Relaxed structures from a DFT study of an O vacancy near the interface of amorphous SiO2 on amorphous InGaZnO4 (model 2)

They can include metastable forms and reference structures, such as a clean host or a free molecule. Learned potentials proposed many of the starting structures, and made any amorphous part.

A periodic cell (Ga20In20O149Si35Zn20, charge +1, net moment 1 μB), relaxed in HSE06:
244
Lattice="11 0 0 0 11 0 0 0 26.7144" pbc="T T T"
O 7.016 1.571 0.125
In 8.618 6.126 0.125
In 0.05 9.038 0.055
O 3.506 9.082 0.122
Zn 9.06 1.13 0.189
Zn 10.651 3.546 0.662
O 6.712 6.954 0.768
O 6.808 9.55 0.9
Zn 5.928 0.274 0.999
O 9.758 10.499 0.977
Ga 2.556 10.552 1.117
Zn 2.703 7.575 1.224
O 9.744 7.721 1.262
O 9.432 2.379 1.728
Zn 2.291 2.614 1.724
O 4 6.26 1.709
O 4.257 0.049 1.798
O 1.45 9.195 1.81
O 8.929 5.243 2.04
O 0.925 4.119 2.075
O 1.64 0.878 2.159
In 8.494 9.239 2.257
Zn 10.564 0.744 2.441
Zn 10.774 6.512 2.38
In 5.752 6.66 2.614
In 7.98 3.367 2.803
O 1.555 6.863 2.926
O 3.503 3.363 2.951
In 2.897 5.291 3.225
O 6.586 1.98 3.38
O 7.511 7.647 3.444
Ga 4.576 10.284 3.475
O 8.937 10.816 3.525
Ga 1.665 8.614 3.643
O 6.773 5.064 3.671
O 3.554 8.78 3.721
Ga 8.499 5.992 3.804
O 6.371 10.179 3.781
In 0.161 3.637 3.935
Zn 4.778 2.413 4.021
O 0.148 1.647 4.21
Zn 1.919 0.84 4.294
O 9.201 4.061 4.423
O 4.474 6.291 4.422
O 10.123 6.657 4.351
O 3.876 0.632 4.522
Ga 7.341 0.646 4.481
O 0.933 10.025 4.618
O 1.591 4.699 5.11
Zn 6.904 8.68 5.142
Zn 10.082 0.1 5.152
Ga 5.744 5.16 5.359
Ga 3.73 7.736 5.474
O 1.802 7.797 5.538
O 8.635 1.37 5.638
O 4.568 3.682 5.575
O 5.05 9.014 5.985
In 0.254 6.382 6.142
O 6.661 6.733 6.129
O 8.345 9.577 6.095
O 6.2 0.957 6.25
O 2.326 1.859 6.242
Ga 2.794 3.656 6.172
In 9.036 3.255 6.449
O 7.057 4.224 6.416
In 4.346 0.052 6.535
Ga 1.107 9.511 6.471
O 0.011 0.003 6.914
O 3.979 6.68 7.03
O 9.564 5.333 7.068
Zn 7.896 0.399 7.314
Zn 6.186 2.688 7.302
Ga 7.756 5.804 7.324
O 2.713 9.896 7.267
Ga 0.896 1.519 7.415
O 10.893 3.053 7.4
O 10.881 8.34 7.427
Zn 5.569 7.74 7.518
Ga 9.057 8.847 7.592
O 2.834 4.145 7.922
O 8.065 2.277 8.151
O 1.065 6.109 8.176
O 8.218 7.399 8.336
Ga 2.973 5.992 8.384
O 4.427 0.63 8.592
Zn 10.996 4.526 8.679
O 8.381 10.123 8.789
Zn 3.343 2.527 8.896
O 5.42 3.078 9.02
O 1.663 1.475 9.083
O 7.194 5.264 9.059
O 5.429 8.762 9.063
Ga 0.658 7.834 9.236
In 3.55 9.72 9.187
O 2.568 7.75 9.535
Ga 8.61 2.699 9.842
O 4.193 5.793 9.81
Ga 8.701 6.196 9.826
Ga 5.664 4.668 9.926
O 0.497 9.586 10.037
O 9.491 4.395 10.139
Zn 9.815 10.573 10.059
O 9.971 1.51 10.175
O 10.307 7.099 10.221
In 7.01 8.968 10.341
In 5.292 1.362 10.425
Ga 0.699 1.985 10.539
O 3.712 2.648 10.861
O 1.042 3.798 10.865
O 7.36 2.154 11.119
O 3.474 10.568 11.065
Ga 3.706 7.075 11.154
O 7.862 7.14 11.184
O 6.084 10.654 11.313
O 8.698 9.743 11.541
Ga 2.736 3.895 11.686
O 5.942 4.758 11.747
In 1.557 10.105 11.746
Zn 10.569 4.655 11.937
O 5.296 7.881 11.893
O 0.926 1.099 12.117
O 3.008 5.662 12.244
In 9.64 7.954 12.258
O 2.693 8.252 12.267
In 7.599 0.399 12.48
Zn 6.922 3.395 12.694
O 10.763 6.312 12.814
In 6.685 6.422 12.788
In 4.368 9.646 12.773
Zn 1.46 7.018 13.154
O 0.288 9.067 13.28
O 6.183 1.843 13.514
O 2.601 3.405 13.452
O 10.344 3.453 13.633
O 8.085 4.723 13.563
O 8.154 7.583 13.839
O 2.43 10.463 13.8
O 8.964 0.693 13.879
In 0.958 2.099 13.909
O 5.592 10.486 14.18
In 3.477 5.054 14.279
O 5.28 6.195 14.422
Si 1.119 9.837 14.478
Si 9.177 4.082 14.603
Si 5.615 0.989 14.78
O 0.158 0.047 15.008
O 2.163 6.476 15.029
Si 9.518 10.965 15.173
O 4.168 1.532 15.272
Si 8.154 8.097 15.373
O 8.964 9.477 15.366
O 8.315 3.011 15.463
O 4.013 8.2 15.615
Si 5.294 7.214 15.718
O 1.42 8.876 15.731
O 1.649 2.436 15.75
O 9.857 5.004 15.77
O 6.587 8.136 15.802
Si 2.502 7.725 16.016
O 6.609 1.132 16.064
Si 3.166 2.398 16.175
O 3.86 3.979 16.188
O 9.19 0.771 16.524
Si 7.988 1.843 16.523
O 8.843 7.212 16.512
O 5.099 6.202 16.965
Si 9.381 5.818 17.09
Si 4.652 4.733 17.449
O 2.499 7.402 17.579
O 3.172 1.948 17.713
O 5.913 3.864 17.863
O 8.219 5.049 17.905
O 7.966 2.41 18.037
O 10.523 6.15 18.182
O 0.738 0.82 18.427
Si 7.387 3.825 18.531
O 3.671 4.834 18.698
Si 2.029 1.768 18.831
Si 2.537 7.895 19.114
O 9.816 9.81 19.246
O 1.446 3.19 19.321
O 2.917 9.453 19.261
Si 10.834 0.063 19.551
Si 10.839 6.551 19.722
O 1.107 7.536 19.742
O 2.876 1.022 20.003
O 3.624 7.09 19.975
O 7.34 3.917 20.141
Si 3.812 5.511 20.168
O 9.94 1.15 20.375
O 9.685 7.448 20.446
Si 2.526 10.507 20.433
O 0.142 5.166 20.527
Si 9.282 9.011 20.594
O 0.933 10.447 20.579
Si 1.291 4.029 20.692
O 5.282 5.382 20.764
O 7.696 9.067 20.979
O 2.678 4.793 21.06
Si 6.426 4.44 21.372
Si 9.412 0.6 21.809
O 1.011 2.922 21.838
O 9.821 9.986 21.836
O 3.181 10.152 21.839
O 7.792 0.554 21.932
O 5.66 3.204 22.072
Si 7.263 10.028 22.238
O 5.68 9.902 22.363
O 7.249 5.281 22.452
Si 4.308 10.524 22.905
O 10.065 1.525 22.959
O 4.503 1.105 23.079
Si 0.474 2.291 23.207
Si 5.084 2.548 23.402
O 8.67 7.312 23.449
O 9.61 4.96 23.467
Si 8.21 5.764 23.647
O 7.879 9.722 23.721
O 1.393 1.241 24.052
O 3.858 3.377 24.103
O 0.477 3.486 24.285
O 0.94 6.027 24.266
O 3.863 9.932 24.332
Si 8.845 8.614 24.389
O 6.293 2.501 24.5
Si 10.797 4.909 24.532
O 3.218 7.383 24.774
O 10.303 9.031 24.855
O 7.624 5.498 25.119
Si 3.979 8.698 25.35
Si 2.062 6.413 25.362
O 5.563 8.367 25.462
Si 1.236 1.312 25.674
Si 3.46 3.574 25.651
O 8.124 8.187 25.823
O 2.771 5.008 25.882
Si 6.369 2.885 26.069
O 10.293 4.98 26.092
O 10.823 1.859 26.244
O 2.419 2.41 26.261
O 1.551 10.848 26.274
O 4.833 3.287 26.525
O 1.331 7.184 26.58
Si 6.691 8.3 26.576

A periodic cell (Ga20In20O149Si35Zn20), relaxed in HSE06:
244
Lattice="11 0 0 0 11 0 0 0 26.7144" pbc="T T T"
In 10.978 9.041 0.116
O 3.542 9.088 0.113
Zn 9.042 1.192 0.207
O 6.985 1.53 0.257
Zn 10.642 3.591 0.668
O 6.774 6.744 0.709
Zn 5.939 0.073 0.909
O 6.773 9.339 0.945
O 9.733 10.592 0.985
Ga 2.578 10.572 1.091
Zn 2.702 7.614 1.228
O 9.874 7.951 1.526
Zn 2.3 2.648 1.712
O 4.006 6.303 1.713
O 4.275 0.047 1.779
O 9.454 2.417 1.758
O 1.5 9.226 1.801
O 8.939 5.241 2.04
O 1.655 0.908 2.145
O 0.926 4.156 2.054
Zn 10.744 6.435 2.233
In 8.507 9.276 2.292
Zn 10.566 0.781 2.424
In 5.773 6.685 2.584
In 8.008 3.385 2.865
O 1.508 6.853 2.925
O 3.478 3.399 2.976
In 2.896 5.338 3.231
O 6.591 2.046 3.468
O 7.463 7.674 3.456
Ga 4.558 10.292 3.464
Ga 1.612 8.606 3.615
O 8.907 10.872 3.551
O 6.782 5.094 3.68
Ga 8.503 6.059 3.738
O 3.516 8.801 3.741
O 6.348 10.206 3.79
In 0.169 3.662 3.918
Zn 4.77 2.444 4.017
Zn 1.916 0.82 4.228
O 0.175 1.668 4.216
O 4.471 6.312 4.427
O 10.101 6.648 4.389
O 3.857 0.655 4.498
Ga 7.331 0.664 4.494
O 9.233 4.035 4.472
O 0.905 10.027 4.602
Zn 10.09 0.145 5.14
O 1.59 4.699 5.13
Zn 6.863 8.698 5.141
Ga 5.752 5.182 5.347
O 1.773 7.807 5.543
Ga 3.705 7.759 5.464
O 4.575 3.7 5.595
O 8.622 1.361 5.682
O 5.019 9.039 5.995
In 0.235 6.378 6.129
O 8.296 9.577 6.115
Ga 2.799 3.662 6.179
O 6.638 6.745 6.162
O 6.169 0.967 6.27
O 2.378 1.852 6.302
O 7.059 4.237 6.42
In 4.293 0.097 6.522
In 9.036 3.251 6.461
Ga 1.089 9.507 6.452
O 0.008 0.007 6.909
O 3.942 6.71 7.033
O 9.558 5.329 7.138
Zn 7.863 0.397 7.317
Zn 6.167 2.707 7.283
Ga 7.742 5.806 7.335
O 2.686 9.911 7.269
Ga 0.907 1.509 7.42
O 10.894 3.037 7.418
O 10.862 8.35 7.44
Zn 5.54 7.756 7.51
Ga 9.04 8.847 7.587
O 2.823 4.151 7.933
O 8.048 2.284 8.165
O 1.054 6.121 8.178
Ga 2.958 5.994 8.381
O 8.207 7.409 8.361
O 4.412 0.629 8.6
Zn 10.963 4.544 8.649
O 8.369 10.126 8.799
Zn 3.328 2.524 8.894
O 5.408 3.081 9.015
O 1.653 1.462 9.102
O 7.185 5.264 9.075
O 5.413 8.747 9.076
Ga 0.645 7.833 9.228
In 3.543 9.719 9.173
O 2.556 7.756 9.549
Ga 8.603 2.706 9.844
O 4.176 5.789 9.814
Ga 8.699 6.193 9.827
Ga 5.649 4.667 9.924
O 0.481 9.58 10.047
Zn 9.813 10.579 10.05
O 9.955 1.512 10.202
O 9.486 4.395 10.156
O 10.31 7.087 10.237
In 7.026 8.969 10.306
In 5.293 1.361 10.408
Ga 0.687 1.987 10.544
O 3.713 2.644 10.865
O 1.042 3.79 10.892
O 7.351 2.156 11.121
Ga 3.688 7.077 11.147
O 3.468 10.557 11.061
O 7.86 7.142 11.185
O 6.085 10.647 11.296
O 8.702 9.739 11.539
Ga 2.739 3.89 11.69
In 1.555 10.099 11.741
O 5.925 4.754 11.751
Zn 10.569 4.664 11.931
O 5.28 7.866 11.895
O 0.922 1.09 12.119
O 2.995 5.661 12.248
In 9.64 7.95 12.251
O 2.684 8.247 12.278
In 7.604 0.396 12.456
Zn 6.911 3.391 12.689
O 10.756 6.308 12.837
In 6.676 6.424 12.774
In 4.371 9.638 12.752
Zn 1.451 7.022 13.167
O 0.289 9.06 13.287
O 6.182 1.83 13.505
O 2.612 3.402 13.46
O 10.344 3.442 13.625
O 8.081 4.715 13.56
O 8.149 7.574 13.835
O 2.434 10.464 13.797
O 8.955 0.667 13.873
In 0.963 2.098 13.901
O 5.59 10.467 14.168
In 3.477 5.065 14.271
O 5.284 6.198 14.42
Si 1.126 9.836 14.475
Si 9.175 4.068 14.591
Si 5.612 0.969 14.762
O 0.16 0.043 15.001
O 2.171 6.481 15.056
Si 9.523 10.944 15.161
O 4.166 1.51 15.257
O 8.312 2.99 15.442
Si 8.159 8.08 15.369
O 8.985 9.451 15.368
O 4.024 8.208 15.613
O 1.651 2.424 15.746
Si 5.299 7.214 15.715
O 1.43 8.884 15.735
O 9.86 4.98 15.765
O 6.595 8.133 15.81
O 6.607 1.105 16.046
Si 2.516 7.74 16.029
Si 3.172 2.388 16.155
O 3.875 3.964 16.156
O 9.191 0.749 16.511
Si 7.987 1.817 16.495
O 8.84 7.185 16.504
O 5.096 6.197 16.956
Si 9.389 5.797 17.084
Si 4.648 4.722 17.425
O 2.531 7.457 17.6
O 3.189 1.944 17.695
O 5.911 3.863 17.849
O 8.235 5.021 17.902
O 7.957 2.38 18.004
O 10.539 6.146 18.163
O 0.779 0.773 18.415
Si 7.39 3.793 18.508
O 3.626 4.819 18.641
Si 2.049 1.748 18.816
Si 2.571 7.892 19.154
O 9.87 9.782 19.248
O 1.431 3.156 19.301
O 2.982 9.434 19.366
Si 10.877 0.039 19.557
Si 10.856 6.537 19.709
O 1.133 7.512 19.751
O 2.913 1.03 19.99
O 3.65 7.042 19.981
O 7.354 3.827 20.111
Si 3.796 5.454 20.129
O 9.977 1.138 20.355
O 9.707 7.432 20.432
O 0.136 5.141 20.5
Si 2.57 10.534 20.491
Si 9.312 8.995 20.598
O 0.976 10.455 20.603
Si 1.274 3.996 20.674
O 5.263 5.242 20.678
O 2.664 4.756 21.031
O 7.728 9.059 20.965
Si 6.503 4.472 21.329
Si 9.434 0.595 21.789
O 1.001 2.906 21.827
O 9.85 9.984 21.825
O 7.814 0.552 21.88
O 3.205 10.284 21.927
O 7.381 5.551 22.106
Si 7.294 10.029 22.222
O 5.887 3.311 22.259
O 5.706 9.904 22.297
O 10.067 1.513 22.948
Si 4.402 10.572 22.948
O 4.699 1.139 23.149
Si 0.455 2.309 23.212
O 9.529 5.007 23.425
Si 8.198 5.943 23.442
O 8.82 7.441 23.361
Si 5.243 2.594 23.529
O 7.891 9.764 23.713
O 1.407 1.303 24.064
O 3.958 3.388 24.162
O 0.386 3.523 24.252
O 0.836 6.028 24.364
Si 8.895 8.68 24.407
O 4.011 9.921 24.362
Si 10.664 4.919 24.543
O 6.386 2.538 24.683
O 7.337 5.702 24.751
O 3.142 7.414 24.775
O 10.335 9.169 24.88
Si 2.015 6.419 25.397
Si 4.027 8.655 25.36
O 5.576 8.204 25.5
Si 1.248 1.349 25.689
Si 3.503 3.6 25.694
O 8.187 8.208 25.799
O 2.784 5.027 25.874
O 10.026 4.89 26.052
O 10.839 1.901 26.257
O 2.431 2.451 26.272
Si 6.41 2.913 26.268
O 1.589 10.89 26.264
Si 6.784 8.117 26.549
O 4.836 3.314 26.624
In 7.907 5.094 26.637
O 1.302 7.153 26.643

A periodic cell (Ga40In40O299Si70Zn40, charge +2), relaxed in HSE06:
489
Lattice="11 11 0 -11 11 0 0 0 26.7144" pbc="T T T"
In -2.757 5.763 0.051
O -7.51 9.083 0.068
In -0.067 9.113 0.093
O 3.383 9.112 0.102
In 0.05 20.027 0.059
Zn 9.028 12.158 0.231
Zn -1.976 12.256 0.155
O 6.945 12.392 0.165
In -2.152 17.241 0.303
O -3.791 3.913 0.53
Zn -0.34 3.57 0.646
Zn -0.3 14.561 0.718
O -4.108 17.841 0.674
O -4.301 7.072 0.765
O -4.178 9.69 0.822
Zn -5.025 11.442 0.847
O 9.711 10.481 0.925
O -1.313 10.66 0.974
Zn 5.825 11.152 0.986
Ga -8.415 10.553 1.063
Ga 2.481 10.568 1.137
Zn 2.624 7.589 1.209
O 6.452 9.312 1.183
Zn 2.712 18.577 1.203
O -1.231 18.81 1.347
O -1.257 7.967 1.395
O -1.53 2.393 1.744
Zn 2.336 2.612 1.706
O 4.032 6.355 1.676
O -6.689 11.107 1.686
O -1.603 13.47 1.736
O 4.004 17.271 1.704
O 1.407 9.214 1.837
O 4.171 11.062 1.826
Zn 2.327 13.614 1.752
O 1.471 20.201 1.773
O 0.984 4.082 2.019
O -1.97 5.389 2.028
O -9.332 11.874 2.108
O 0.963 15.13 2.099
O 1.591 11.914 2.171
O -1.933 16.313 2.164
Zn -0.286 6.623 2.318
In -2.556 9.339 2.284
In 8.409 9.309 2.271
Zn -0.423 0.78 2.421
Zn -0.48 11.798 2.447
In -3.105 3.466 2.6
In -5.255 6.734 2.614
In 5.778 6.702 2.594
Zn -0.234 17.59 2.559
O -7.377 14.433 2.805
O 1.526 6.861 2.91
In -2.978 14.403 2.922
O 1.572 17.898 2.947
O 3.487 14.376 3.012
In 2.901 5.311 3.169
In 2.915 16.317 3.232
O 7.501 7.676 3.439
Ga -6.389 10.348 3.382
O -4.4 13.008 3.368
O 6.592 13.063 3.397
O -3.521 7.7 3.466
Ga 4.56 10.299 3.492
O 8.942 10.871 3.491
O -4.231 5.128 3.638
Ga 1.637 8.619 3.65
O -2.073 10.894 3.563
Ga 1.708 19.66 3.627
O -7.41 8.839 3.669
O 3.535 8.799 3.741
O -4.196 16.095 3.669
In 0.109 3.672 3.846
Ga -2.492 6.035 3.786
O -4.614 10.218 3.763
O 6.369 10.244 3.802
Ga -2.505 17.046 3.906
Zn -6.215 13.46 3.973
In 0.196 14.664 3.967
Zn 4.795 13.438 4.053
O 0.181 1.679 4.184
O 0.138 12.681 4.228
O -1.837 4.085 4.35
Zn -9.069 11.858 4.265
Zn 1.908 11.855 4.298
O 4.484 6.31 4.392
O -0.895 6.717 4.388
O -7.111 11.675 4.449
O 4.471 17.335 4.422
Ga -3.664 11.686 4.504
O 3.869 11.654 4.541
Ga 7.347 11.731 4.457
O -1.754 15.126 4.5
O -0.91 17.77 4.461
O 0.929 10.046 4.633
O -10.053 10.056 4.592
O 1.596 4.68 5.042
Zn -4.106 8.714 5.144
Zn 6.898 8.737 5.149
Zn 10.098 11.133 5.125
O 1.59 15.751 5.143
Zn -0.925 11.15 5.175
Ga 5.764 16.196 5.336
Ga -5.274 16.185 5.356
Ga -7.26 7.775 5.475
O 1.801 7.809 5.536
Ga 3.729 7.75 5.454
O -6.448 14.703 5.53
O 1.819 18.841 5.532
O 8.652 12.379 5.633
O 4.577 14.73 5.591
O -2.371 12.434 5.666
O 5.051 9.033 5.98
O -5.955 9.052 5.986
Ga 2.778 3.661 6.135
In 0.251 6.404 6.117
O -4.343 6.759 6.145
O 6.675 6.76 6.102
O -2.679 9.624 6.119
O 8.367 9.594 6.078
O -4.811 11.985 6.234
O -8.629 12.844 6.245
O 2.316 12.909 6.243
Ga 2.806 14.697 6.185
In 0.259 17.406 6.202
O 6.205 11.998 6.256
In -1.958 3.285 6.378
O -3.93 4.253 6.399
O -3.962 15.252 6.416
Ga 1.106 9.538 6.476
In -6.685 11.107 6.496
In 4.361 11.07 6.541
In -1.948 14.297 6.516
Ga 1.114 20.529 6.453
O 0.02 0.018 6.893
O 0.01 11.036 6.924
O 3.992 6.687 7.011
O 3.974 17.716 7.03
O -1.43 5.34 7.067
O -1.455 16.369 7.108
O -0.092 3.066 7.335
Ga -3.24 5.82 7.325
O -8.287 9.931 7.255
O 2.717 9.918 7.267
Zn -3.113 11.419 7.322
Zn 7.914 11.433 7.3
Zn -4.817 13.707 7.297
Zn 6.205 13.725 7.301
Ga -3.259 16.836 7.327
Ga 0.908 1.533 7.399
O -0.119 8.374 7.437
Ga 0.901 12.549 7.42
O -0.108 19.357 7.43
Zn -5.429 7.768 7.517
Zn 5.567 7.762 7.506
O -0.099 14.085 7.473
Ga -1.946 8.871 7.597
Ga -1.936 19.865 7.58
O 2.834 4.161 7.883
O 2.836 15.168 7.943
O 8.091 13.315 8.125
O 1.063 6.13 8.151
O -2.951 13.297 8.173
O 1.075 17.124 8.208
O -2.763 7.41 8.338
O -2.807 18.444 8.347
Ga 2.967 6.001 8.361
Ga 2.99 17.021 8.389
Zn -0.047 4.553 8.601
O -6.561 11.643 8.576
O 4.427 11.648 8.596
O -2.626 10.138 8.806
O 8.396 10.154 8.772
Zn 0.098 15.507 8.802
Zn 3.354 13.53 8.886
Zn -7.656 13.563 8.889
O -5.593 14.096 9.01
O 5.432 14.094 9.022
O -3.789 5.274 9.063
O -5.567 8.767 9.076
O 5.426 8.779 9.053
O -9.335 12.511 9.072
O 1.674 12.472 9.085
O -3.824 16.296 9.058
Ga 0.657 7.853 9.234
In -7.44 9.741 9.167
In 3.546 9.737 9.19
Ga 0.666 18.856 9.242
O 2.564 7.766 9.533
O 2.58 18.773 9.531
Ga -2.372 2.72 9.82
O 4.16 5.791 9.809
Ga -2.284 6.211 9.828
O 4.223 16.822 9.8
Ga -2.301 17.209 9.82
Ga -2.401 13.712 9.863
Ga -5.353 15.684 9.917
Ga 5.679 15.683 9.927
Zn 9.832 10.594 10.041
O 0.512 20.608 10.028
O -1.483 4.41 10.121
O 0.494 9.601 10.053
Zn -1.19 10.579 10.07
O -1.014 1.529 10.167
O -0.679 7.11 10.234
O -1.042 12.519 10.188
O -1.537 15.408 10.173
O -0.698 18.12 10.212
In 7.034 8.982 10.297
In -3.987 8.976 10.352
In -5.719 12.359 10.416
In 5.304 12.38 10.423
Ga 0.712 2.008 10.541
Ga 0.693 12.974 10.526
O 1.017 14.812 10.805
O 1.066 3.803 10.908
O -7.283 13.661 10.862
O 3.709 13.659 10.853
O -7.519 10.586 11.053
O 3.471 10.575 11.072
O -3.66 13.156 11.126
O 7.381 13.169 11.102
Ga 3.724 18.097 11.141
O -3.128 7.144 11.191
Ga 3.685 7.078 11.157
O -3.143 18.153 11.182
O -4.919 10.659 11.328
O 6.097 10.66 11.287
O 8.713 9.751 11.517
O -2.301 9.751 11.558
Ga 2.714 14.908 11.649
Ga 2.758 3.905 11.712
In -9.434 10.12 11.741
O -5.081 15.772 11.74
In 1.556 10.105 11.764
O 5.947 15.764 11.752
Zn -0.404 4.678 11.929
O -5.692 7.891 11.898
O 5.279 7.875 11.889
Zn -0.476 15.643 11.948
O 0.935 1.11 12.117
O 0.918 12.103 12.109
O 3.006 16.669 12.205
O 3.006 5.675 12.273
In -1.358 7.96 12.271
O 2.684 8.26 12.279
In -1.365 18.959 12.252
O 2.703 19.264 12.253
In 7.621 11.405 12.447
In -3.4 11.411 12.487
Zn -4.132 14.395 12.686
Zn 6.942 14.399 12.683
O -0.235 6.321 12.836
In -4.31 6.428 12.794
In 4.376 9.646 12.758
In -6.624 9.662 12.762
O -0.243 17.309 12.796
In -4.33 17.433 12.78
Zn 1.458 18.017 13.105
Zn 1.455 7.041 13.196
O 0.286 9.061 13.315
O 0.289 20.071 13.262
O 2.545 14.425 13.414
O 2.634 3.411 13.48
O -4.817 12.835 13.534
O 6.197 12.836 13.483
O -0.643 3.461 13.631
O -2.909 4.728 13.568
O -0.703 14.421 13.612
O -2.953 15.707 13.557
O -2.852 7.593 13.85
O -8.569 10.46 13.799
O 2.414 10.48 13.809
O -2.845 18.57 13.842
In 0.972 2.11 13.91
O -2.049 11.692 13.901
O 8.957 11.664 13.88
In 0.933 13.095 13.9
O -5.429 10.481 14.204
O 5.6 10.478 14.164
In 3.475 16.048 14.238
In 3.471 5.078 14.311
O -5.732 6.194 14.418
O 5.282 6.207 14.439
Si 1.115 9.848 14.503
Si 1.118 20.83 14.469
Si -1.811 4.085 14.6
Si -1.869 15.048 14.587
Si 5.623 11.986 14.747
Si -5.398 11.985 14.796
O -10.839 11.041 15.008
O 0.141 11.05 15.03
O 2.147 17.461 14.966
O 2.173 6.503 15.089
Si 9.522 10.944 15.172
Si -1.499 10.968 15.198
O 4.166 12.529 15.211
O -6.841 12.548 15.275
Si -2.863 8.099 15.386
O 8.996 9.446 15.376
O -2.061 9.483 15.397
Si -2.831 19.076 15.379
O -2.665 3.002 15.453
O -2.731 14.001 15.478
O -7.014 8.174 15.643
O 4.032 8.222 15.643
Si -5.724 7.2 15.725
Si 5.303 7.223 15.737
O 1.648 13.432 15.729
O -1.17 15.966 15.74
O 1.404 19.854 15.716
O 1.643 2.451 15.76
O -1.139 5.009 15.772
O -4.433 8.126 15.811
O 6.606 8.133 15.823
O 1.437 8.906 15.767
O 6.601 12.142 16.042
Si 2.467 18.683 15.985
Si 2.523 7.762 16.065
O -4.417 12.12 16.094
Si 3.171 13.385 16.129
O 3.87 14.96 16.141
O 3.855 3.988 16.227
Si -7.84 13.407 16.185
O -2.171 7.209 16.52
O 9.177 11.748 16.521
O -1.827 11.78 16.548
Si 7.989 12.835 16.506
O -2.151 18.177 16.517
Si -3.04 12.839 16.55
O -5.91 6.18 16.967
O 5.098 6.211 16.984
Si -1.62 5.819 17.093
Si -1.619 16.77 17.067
Si 4.645 15.701 17.419
Si 4.642 4.75 17.484
O 2.411 18.273 17.528
O 2.545 7.487 17.641
O -7.83 12.926 17.714
O 3.192 12.914 17.661
O 5.913 14.848 17.841
O -2.778 5.039 17.903
O -5.102 14.89 17.932
O -2.767 16.033 17.94
O 7.967 13.399 18.021
O -3.067 13.408 18.067
O -0.418 17.043 18.107
O -0.477 6.16 18.184
O 0.701 0.835 18.427
O 0.805 11.725 18.436
Si -3.615 3.812 18.516
Si -3.62 14.829 18.575
O 3.634 15.76 18.648
O 3.663 4.864 18.737
Si -8.965 12.722 18.835
Si 2.064 12.73 18.792
O -8.214 9.363 19.121
Si 2.488 18.784 19.053
O -1.098 20.7 19.087
Si 2.546 7.926 19.194
O 1.487 3.15 19.343
O -1.084 9.759 19.296
O 1.419 14.132 19.267
O 2.971 9.463 19.42
Si 10.802 11.011 19.5
Si -0.091 11.027 19.603
Si -0.159 6.548 19.727
Si -0.176 17.418 19.661
O 1.096 7.554 19.765
O 1.1 18.387 19.76
O 3.631 18.027 19.891
O -8.11 11.903 19.957
O 2.948 12.065 19.98
O -3.667 3.893 20.124
O 3.597 7.083 20.066
Si 3.762 16.441 20.116
Si 3.79 5.505 20.223
O -3.671 14.933 20.2
Si -8.514 10.388 20.343
O -1.375 18.313 20.303
O 9.782 11.96 20.36
O -1.027 12.129 20.359
Si -1.712 19.89 20.382
O 0.158 5.15 20.507
O -1.32 7.419 20.472
Si 2.606 10.59 20.531
O 0.049 16.039 20.496
Si -1.7 8.987 20.627
O 7.674 9.025 20.627
O -10.098 10.447 20.558
Si 1.247 14.949 20.646
Si 1.283 3.997 20.701
O 1.01 10.523 20.698
O 5.261 5.385 20.842
O 5.191 16.221 20.754
O -3.293 9.077 20.978
O 2.594 15.778 21.003
O 2.671 4.748 21.104
Si -4.684 15.323 21.401
Si 6.461 15.47 21.363
O -7.834 9.847 21.682
O -1.162 20.738 21.697
O 0.945 2.874 21.815
Si 9.42 11.338 21.823
Si -1.587 11.595 21.788
O 1.018 13.849 21.806
O -1.169 9.987 21.853
O 3.315 10.411 21.945
O -3.207 11.571 21.874
O -5.525 14.043 21.9
Si 7.296 9.624 22.099
O -3.742 5.553 22.225
Si -3.747 10.057 22.221
O 7.852 11.165 22.22
O -5.334 9.971 22.325
O 5.917 14.244 22.262
O 5.724 9.643 22.366
O -3.971 16.006 22.701
Si -6.805 10.403 22.773
O -6.913 12.007 22.773
O -0.886 1.287 22.922
O -0.972 12.537 22.946
Si 4.521 10.52 22.984
Si 0.422 2.216 23.177
O 7.97 8.643 23.214
Si 0.451 13.276 23.188
Si -6.201 13.361 23.18
O 5.029 12.017 23.286
O -1.536 4.972 23.408
O -2.216 7.426 23.387
Si -2.845 5.93 23.509
Si 5.359 13.559 23.589
O -1.551 15.958 23.572
O -3.144 9.776 23.708
O -7.294 14.314 23.936
Si -3.086 16.126 24.022
O -9.601 12.252 24.052
O 1.359 12.256 24.067
O 0.267 3.421 24.221
O -7.201 9.858 24.231
O 3.971 14.228 24.162
O 0.408 14.515 24.211
O 0.785 5.966 24.279
O -5.02 13.062 24.264
O 0.91 17.009 24.273
Si -2.13 8.698 24.383
O 4.021 9.906 24.384
Si -0.378 4.858 24.494
Si -0.251 15.922 24.535
Si -2.433 19.177 24.608
O 2.98 7.452 24.703
O 6.478 13.762 24.758
O -2.987 17.578 24.818
O 3.243 18.33 24.775
O -3.59 5.709 24.898
O -0.691 9.188 24.852
O -0.909 19.294 25.029
O -3.619 15.102 25.203
Si 1.919 6.399 25.342
Si -7.008 8.677 25.309
O -5.414 8.44 25.432
Si 3.862 8.644 25.361
Si 2.076 17.366 25.354
Si 3.447 3.593 25.509
O 5.34 8.021 25.625
Si -4.651 13.877 25.603
Si 1.252 1.319 25.672
Si 1.184 12.327 25.687
Si 3.479 14.493 25.676
O 2.739 5.011 25.76
O -2.84 8.238 25.796
O 7.761 8.886 25.825
O 2.785 15.944 25.822
O -0.915 4.893 26.041
O -0.789 15.96 26.094
O -9.477 10.82 26.231
O -0.211 12.95 26.221
O -8.515 13.399 26.208
O -6.064 14.457 26.211
O -0.145 1.855 26.272
O 1.46 10.87 26.302
O 2.373 13.394 26.27
Si 6.353 13.858 26.373
Si -4.259 8.395 26.536
O 1.232 7.111 26.614
O 1.344 18.135 26.576
Si 6.527 8.259 26.653
O -3.964 12.828 26.658
O 4.756 14.159 26.651
